Relaxed point defects in InTaO3 (C2/m)

Each is one defect in a periodic cell, named by the atoms that it adds and removes. Nearby atoms may have rearranged, and its site needn't be the most stable one. Unless it was free, the lattice is the bulk crystal's, which may come from another functional.

N in place of one O atom (In12NO35Ta12, charge -1), loosely relaxed in r2SCAN:
60
Lattice="-9.547 0 0.131 -3.3837 -4.1833 -8.4646 -1.3898 -8.3665 8.5301" pbc="T T T"
O -11.805 -4.284 -7.519
In -6.223 -4.068 -6.385
O -9.814 -5.696 -5.91
Ta -11.071 -4.21 -5.765
O -2.862 -2.823 -5.311
O -12.419 -5.554 -5.044
O -7.588 -6.97 -4.94
O -7.601 -4.189 -4.65
Ta -4.063 -6.68 -4.273
Ta -8.892 -2.527 -4.252
Ta -8.921 -5.812 -4.116
N -10.11 -4.13 -3.761
O -5.304 -8.32 -3.699
O -5.307 -5.481 -3.568
O -5.258 -2.876 -3.622
O -10.048 -7.137 -3.408
Ta -6.52 -4.152 -2.711
O -2.929 -1.66 -2.696
O -7.77 -2.646 -2.568
Ta -11.359 -8.311 -2.428
O -12.611 -6.824 -2.439
O -7.855 -5.548 -2.446
O -12.722 -9.662 -2.206
In -6.777 -8.539 -1.994
In -11.471 -3.976 -1.976
O -5.736 -4.141 -1.013
O -10.64 -8.145 -0.721
In -4.393 -2.502 -0.105
In -4.808 -10.862 0.063
In -9.541 -10.018 0.221
In -9.58 -6.286 0.159
In -5.069 -6.041 0.17
In -9.453 -2 0.197
O -8.518 -8.074 1.13
O -3.86 -4.388 1.158
In -2.893 -8.13 2.075
In -7.537 -4.1 2.236
O -11.173 -11.141 2.505
O -6.372 -9.591 2.488
O -1.651 -2.927 2.495
Ta -7.814 -8.318 2.836
O -6.532 -6.777 2.823
O -1.815 -5.78 2.757
Ta -3.076 -4.201 2.847
O -8.943 -9.823 3.326
O -4.236 -8.292 3.891
O -9.086 -7.164 3.872
O -4.285 -5.427 3.91
O -9.019 -4.262 3.976
Ta -5.411 -10.051 4.151
Ta -5.538 -6.692 4.523
Ta -10.272 -5.874 4.54
O -6.69 -8.458 4.8
O -11.359 -9.522 4.969
O -1.987 -6.913 5.375
O -6.75 -5.611 5.463
Ta -3.14 -8.446 5.881
O -4.574 -7.18 6.205
In -8.018 -8.64 6.625
O -2.442 -8.665 7.586

N in place of one O atom (In12NO35Ta12, charge +1), loosely relaxed in r2SCAN:
60
Lattice="-9.547 0 0.131 -3.3837 -4.1833 -8.4646 -1.3898 -8.3665 8.5301" pbc="T T T"
O -12 -4.518 -7.325
In -6.23 -3.79 -6.383
O -9.988 -5.787 -5.79
Ta -11.217 -4.235 -5.581
O -7.555 -7.033 -5.014
O -12.581 -5.301 -4.669
O -7.615 -4.258 -4.665
Ta -8.849 -5.864 -4.243
Ta -8.913 -2.522 -4.229
Ta -4.097 -6.668 -4.105
O -5.302 -8.396 -3.762
O -5.289 -2.994 -3.777
N -10.1 -4.137 -3.68
O -5.451 -5.662 -3.278
O -9.943 -7.071 -3.239
Ta -6.52 -4.116 -2.675
O -3.106 -1.542 -2.675
O -7.825 -2.631 -2.589
Ta -11.274 -8.309 -2.474
O -12.634 -9.739 -2.26
O -12.616 -6.893 -2.321
O -8.013 -5.368 -2.341
In -6.802 -8.695 -2.005
In -9.911 -4.482 -1.535
O -5.715 -3.982 -1.008
O -10.748 -8.236 -0.665
In -4.72 -5.998 -0.143
In -4.49 -2.269 -0.052
In -9.538 -1.957 0.08
In -4.922 -10.951 0.212
In -9.555 -10.019 0.239
In -10.249 -6.479 0.588
O -3.544 -4.232 0.941
O -8.766 -7.895 1.227
In -7.838 -4.414 2.103
In -12.435 -8.913 2.271
O -11.233 -11.25 2.547
O -6.458 -9.562 2.459
O -1.539 -2.821 2.546
O -11.058 -5.664 2.661
Ta -2.927 -4.174 2.688
Ta -7.884 -8.303 2.84
O -6.658 -6.685 2.757
O -4.217 -10.964 3.117
O -8.986 -9.877 3.252
O -4.204 -5.473 3.587
O -4.288 -8.283 3.816
O -9.087 -7.226 3.977
O -8.946 -4.176 4.045
Ta -5.502 -10.018 4.173
Ta -5.465 -6.649 4.311
Ta -10.262 -5.874 4.566
O -6.71 -8.405 4.726
O -11.472 -9.509 4.825
O -2 -6.917 5.279
O -6.664 -5.584 5.373
Ta -3.204 -8.439 5.808
O -4.521 -7.051 6.067
In -7.977 -7.924 6.583
O -2.444 -8.676 7.501

N in place of one O atom (In12NO35Ta12, atomic moments summing to 0.8 μB), loosely relaxed in r2SCAN:
60
Lattice="-9.547 0 0.131 -3.3837 -4.1833 -8.4646 -1.3898 -8.3665 8.5301" pbc="T T T"
O -12.051 -4.144 -7.236
In -6.177 -3.967 -6.275
O -9.902 -5.647 -5.897
Ta -11.202 -4.204 -5.502
O -7.607 -6.978 -5.101
O -12.419 -5.685 -4.98
O -2.969 -2.981 -4.788
O -7.578 -4.14 -4.605
Ta -8.908 -5.885 -4.159
Ta -8.927 -2.54 -4.15
Ta -4.122 -6.727 -4.128
O -5.333 -8.376 -3.802
N -10.095 -4.252 -3.663
O -10.048 -7.174 -3.445
O -5.297 -5.464 -3.418
O -5.402 -2.764 -3.164
Ta -11.33 -8.458 -2.594
O -7.881 -5.696 -2.469
Ta -6.592 -4.222 -2.525
O -12.65 -9.871 -2.439
O -12.62 -7.001 -2.366
O -3.12 -1.328 -2.39
O -8.043 -2.926 -2.317
In -6.735 -8.65 -2.014
In -10.158 -3.895 -1.483
O -10.55 -8.5 -0.879
O -5.909 -4.31 -0.803
In -4.565 -10.666 0.043
In -4.821 -2.332 0.019
In -9.544 -10.337 0.09
In -9.525 -6.706 0.075
In -4.733 -6.082 0.088
In -0.636 -1.524 0.534
O -3.656 -4.148 0.869
O -8.518 -8.519 1.047
In -7.915 -3.523 2.033
In -2.872 -8.38 2.056
O -6.404 -7.094 2.512
O -1.664 -5.589 2.461
O -1.62 -2.779 2.514
Ta -3.027 -4.139 2.622
O -11.34 -11.055 2.713
O -6.528 -9.986 2.721
Ta -7.765 -8.462 2.766
O -4.253 -5.523 3.386
O -8.999 -7.08 3.493
O -9.021 -9.715 3.674
O -4.26 -8.436 3.876
O -9.019 -4.215 3.924
Ta -5.467 -6.706 4.21
Ta -10.229 -5.895 4.248
Ta -5.5 -10.077 4.485
O -6.711 -8.361 4.759
O -1.923 -7.059 4.929
O -6.72 -5.59 5.027
O -11.458 -9.7 5.287
Ta -3.144 -8.323 5.859
O -4.433 -6.829 5.93
In -8.182 -8.345 6.506
O -2.453 -8.16 7.58
